Relaxed structures: P63/mmc NiAs(10-10) on Fm-3m Cu(110)

1 cell of NiAs(10-10) on 2 of Cu(110), with [1-210] along [001]; the film is strained by +1.0% and −0.7% in the plane and +0.0% along its normal. The learned potential PET-MAD placed the film on the substrate, for up to three pairs of terminations. DFT then relaxed up to 6 Å on each side of the interface, with the rest of the substrate held and the rest of the film rigid, and the same atoms of each slab alone.

The interface (8 As, 20 Cu and 8 Ni atoms), relaxed in r2SCAN+rVV10:
36
Lattice="0 3.5694 0 -5.0479 0 0 0 0 38.4" pbc="T T F"
Cu -3.782 1.783 7.374
Cu -1.258 1.783 7.374
Cu -5.044 3.568 8.509
Cu -2.52 3.568 8.509
Cu -3.781 1.785 9.807
Cu -1.257 1.785 9.807
Cu -5.046 0 11.042
Cu -2.523 0 11.042
Cu -3.786 1.785 12.28
Cu -1.262 1.785 12.28
Cu -2.525 0.001 13.531
Cu 0 0.001 13.55
Cu -3.791 1.786 14.794
Cu -1.258 1.786 14.781
Cu -2.521 0.002 16.009
Cu -5.045 0.002 16.085
Cu -3.796 1.787 17.317
Cu -1.241 1.787 17.285
Cu -2.454 0.003 18.436
Cu -0.038 0.003 18.64
As -3.372 1.789 19.853
Ni -1.969 0.005 20.874
Ni -4.491 0.005 21.072
As -0.763 1.79 21.898
As -3.156 0.006 22.972
Ni -4.467 1.791 23.959
Ni -1.944 1.791 24.027
As -0.671 0.006 25.024
As -3.196 1.791 26.052
Ni -4.451 0.008 27.083
Ni -1.942 0.005 27.083
As -0.672 1.791 28.049
As -3.198 0.005 29.238
Ni -4.505 1.793 30.032
Ni -1.892 1.788 30.032
As -0.674 0.006 31.096

The strained slab of P63/mmc NiAs(10-10) alone (8 As and 8 Ni atoms), relaxed in r2SCAN+rVV10:
16
Lattice="0 3.5694 0 -5.0479 0 0 0 0 25.6" pbc="T T F"
As -3.208 1.794 7.232
Ni -4.431 0.008 8.291
Ni -1.986 0.01 8.292
As -0.684 1.794 9.086
As -3.209 0.009 10.278
Ni -4.477 1.794 11.265
Ni -1.939 1.794 11.264
As -0.684 0.009 12.283
As -3.209 1.794 13.311
Ni -4.464 0.011 14.342
Ni -1.954 0.008 14.342
As -0.685 1.794 15.308
As -3.211 0.008 16.498
Ni -4.517 1.796 17.291
Ni -1.905 1.791 17.291
As -0.686 0.009 18.355
